Relaxed structures from a DFT study of S substituting for Ti at the metastable form of the coincidence interface of C54 TiSi2(001) with N-terminated TiN(111)

They can include metastable forms and reference structures, such as a clean host or a free molecule. Learned potentials proposed many of the starting structures, and made any amorphous part.

A slab (N76Si80Ti97, net moment 1.1 μB), relaxed in r2SCAN with the first 59 atoms held:
253
Lattice="11.873 4.1324 0 2.3153 12.3972 0 0 0 33.23" pbc="T T F"
Ti 6.681 12.847 12.448
Ti 1.513 0.639 12.522
Ti 5.979 2.877 12.541
Ti 7.616 5.262 12.514
Ti 4.733 5.464 12.549
Ti 12.098 7.407 12.549
Ti 9.21 7.651 12.517
Ti 6.356 7.856 12.505
Ti 3.435 8.077 12.505
Ti 7.928 10.238 12.548
Ti 5.11 10.427 12.481
Ti 3.102 3.053 12.57
Ti 10.534 5.026 12.566
Ti 1.791 5.681 12.616
Ti 10.799 10.035 12.579
Ti 2.23 10.663 12.608
Ti 12.423 12.433 12.615
Ti 9.538 12.677 12.582
Ti 11.206 15.053 12.567
N 4.486 2.087 13.59
N 1.609 2.26 13.645
N 10.602 6.675 13.614
N 7.726 6.929 13.596
N 1.984 7.333 13.628
N 6.113 4.529 13.705
N 6.452 9.472 13.668
N 5.291 12.108 13.702
N 9.004 4.4 13.827
N 9.258 9.31 13.815
N 3.703 9.65 13.781
N 10.833 11.763 13.75
N 7.948 11.984 13.769
N 2.391 12.278 13.806
N 9.711 14.342 13.759
N 12.093 9.033 13.856
N 12.606 14.183 13.867
N 3.217 4.712 14.22
N 4.814 7.095 14.188
Si 4.128 8.533 15.147
Ti 4.155 11.219 15.131
Si 6.618 12.36 15.052
Ti 9.077 11.016 15.167
Si 8.97 5.514 15.3
Ti 6.744 7.011 15.324
Ti 11.276 15.274 15.314
Si 1.839 1.852 15.378
Ti 4.311 2.91 15.352
Si 6.627 4.293 15.409
Si 4.253 5.746 15.351
Ti 11.431 7.12 15.373
Si 9.136 8.355 15.383
Si 6.536 9.832 15.397
Si 11.361 12.067 15.446
Si 13.204 13.62 15.448
Si 9.004 14.188 15.393
Si 11.645 4.557 15.455
Ti 1.834 7.019 15.526
Si 11.561 9.672 15.485
Si 1.997 4.238 15.583
N 4.492 2.131 6.512
N 1.606 2.35 6.519
N 8.991 4.295 6.523
N 6.107 4.516 6.523
N 3.222 4.738 6.53
N 10.604 6.695 6.522
N 7.722 6.906 6.512
N 4.834 7.121 6.518
N 1.954 7.342 6.542
N 12.217 9.093 6.538
N 9.342 9.304 6.518
N 6.456 9.517 6.503
N 3.566 9.732 6.517
N 10.96 11.694 6.539
N 8.079 11.915 6.509
N 5.188 12.133 6.5
N 2.306 12.348 6.519
N 12.568 14.083 6.536
N 9.697 14.304 6.526
Ti 2.987 1.401 7.331
Ti 11.981 5.747 7.349
Ti 9.1 5.964 7.343
Ti 6.218 6.186 7.341
Ti 7.836 8.576 7.332
Ti 4.951 8.792 7.333
Ti 9.45 10.969 7.347
Ti 6.569 11.188 7.317
Ti 3.688 11.401 7.332
Ti 8.185 13.583 7.337
Ti 7.484 3.576 7.351
Ti 4.6 3.795 7.351
Ti 1.721 4.011 7.361
Ti 3.334 6.402 7.363
Ti 10.717 8.356 7.354
Ti 2.071 9.008 7.37
Ti 12.329 10.752 7.383
Ti 11.067 13.358 7.368
Ti 12.682 15.75 7.355
N 1.493 0.676 8.874
N 5.998 2.849 8.876
N 3.105 3.077 8.881
N 10.494 5.024 8.886
N 7.62 5.236 8.879
N 4.72 5.457 8.894
N 1.838 5.677 8.906
N 12.101 7.426 8.885
N 9.222 7.637 8.881
N 6.335 7.842 8.867
N 3.453 8.063 8.886
N 10.834 10.031 8.91
N 7.962 10.245 8.867
N 5.07 10.464 8.858
N 2.19 10.673 8.89
N 12.447 12.419 8.912
N 9.579 12.639 8.891
N 6.693 12.863 8.865
N 11.199 15.027 8.9
Ti 4.495 2.157 10.019
Ti 1.605 2.348 10.043
Ti 9 4.295 10.035
Ti 10.61 6.686 10.038
Ti 7.711 6.892 10.023
Ti 4.83 7.116 10.023
Ti 9.339 9.3 10.03
Ti 6.45 9.513 10.016
Ti 3.571 9.724 10.036
Ti 8.079 11.912 10.008
Ti 5.182 12.124 9.986
Ti 9.697 14.315 10.037
Ti 6.108 4.52 10.07
Ti 3.228 4.74 10.069
Ti 1.955 7.326 10.095
Ti 12.222 9.088 10.064
Ti 10.96 11.697 10.091
Ti 2.312 12.333 10.059
Ti 12.584 14.076 10.069
N 6.578 11.177 11.228
N 2.993 1.411 11.26
N 7.504 3.576 11.299
N 4.599 3.806 11.309
N 1.727 4.014 11.32
N 12.001 5.738 11.29
N 9.12 5.966 11.294
N 6.206 6.177 11.291
N 3.331 6.391 11.327
N 10.719 8.375 11.299
N 7.827 8.576 11.267
N 4.96 8.772 11.255
N 2.069 9.005 11.328
N 9.433 10.984 11.322
N 3.706 11.385 11.295
N 11.064 13.375 11.332
N 8.193 13.594 11.264
N 12.706 15.745 11.328
N 12.322 10.753 11.353
Ti 3.022 9.064 17.383
Ti 7.816 9.074 17.427
Si 7.786 11.815 17.411
Ti 10.165 13.201 17.439
Ti 5.475 13.252 17.374
Si 7.787 3.539 17.548
Ti 5.462 4.986 17.49
Ti 10.213 4.955 17.459
Si 7.912 6.374 17.546
Si 5.424 7.718 17.484
Si 10.205 10.433 17.536
Si 5.451 10.575 17.468
Si 3.001 11.782 17.463
Si 12.568 14.671 17.523
Si 5.508 2.249 17.582
Si 0.789 2.272 17.619
Si 3.118 3.59 17.597
Si 3.147 6.33 17.566
Si 10.186 7.667 17.579
Ti 12.629 9.088 17.651
Si 12.509 11.764 17.696
Ti 0.728 0.789 19.646
Si 3.126 2.19 19.645
Si 10.161 3.587 19.632
Si 10.259 6.331 19.648
Si 5.515 6.381 19.631
Si 3.028 7.732 19.626
Si 7.825 7.704 19.62
Ti 5.444 9.114 19.597
Si 3.11 10.472 19.586
Si 7.863 10.495 19.569
Si 10.154 11.814 19.637
Si 5.383 11.854 19.579
Ti 7.803 13.204 19.641
Si 0.704 3.541 19.747
Si 5.444 3.56 19.684
Ti 3.109 4.971 19.71
Ti 7.841 4.957 19.668
Ti 10.219 9.08 19.699
Ti 12.547 13.247 19.688
Si 10.204 14.602 19.664
Si 12.603 10.483 19.759
Ti 4.252 7.014 21.739
Si 6.663 8.39 21.724
Si 4.218 9.786 21.746
Ti 6.596 11.13 21.695
Ti 13.747 15.288 21.701
Si 4.263 1.532 21.777
Ti 1.934 2.872 21.843
Ti 6.678 2.896 21.841
Si 9.087 4.273 21.766
Si 6.597 5.624 21.805
Si 1.875 5.664 21.838
Si 11.402 5.659 21.786
Ti 9.049 7.039 21.762
Si 1.906 8.412 21.825
Si 8.952 9.789 21.779
Ti 11.35 11.16 21.842
Si 4.276 12.533 21.796
Si 9.039 12.547 21.797
Si 4.319 4.268 21.857
Si 11.418 8.453 21.88
Si 11.309 13.861 21.852
Si 11.499 4.23 23.794
Si 4.279 8.394 23.761
Si 6.746 9.727 23.834
Si 6.561 12.45 23.769
Si 13.667 14.03 23.846
Si 1.755 4.352 23.905
Si 9.114 5.605 23.906
Si 4.399 5.699 23.876
Si 8.887 8.467 23.855
Si 8.631 13.752 23.927
Si 1.845 1.351 24.042
Si 6.863 4.443 24.003
Ti 1.969 7.055 24.041
Ti 6.68 7.067 23.95
Ti 11.346 7.086 24.003
Si 11.55 9.788 24.038
Ti 4.293 11.117 24.002
Ti 8.949 11.122 24.011
Si 11.573 12.456 24.034
Ti 11.389 15.311 23.951
Ti 4.169 2.953 24.063
Si 3.036 9.004 25.691
Si 9.996 12.898 25.692
Si 2.986 5.225 25.803
Si 5.54 8.73 25.801
Si 10.049 9.218 25.75
Si 1.788 2.889 25.947
Ti 10.833 5.181 25.908
Si 9 6.979 25.899
Si 6.475 10.944 25.895
Ti 5.899 13.396 25.929
Ti 6.595 2.809 25.959
Ti 5.68 5.31 26.007
Ti 12.345 14.025 26.009
Si 8.697 4.037 26.381
Si 4.245 3.326 26.736
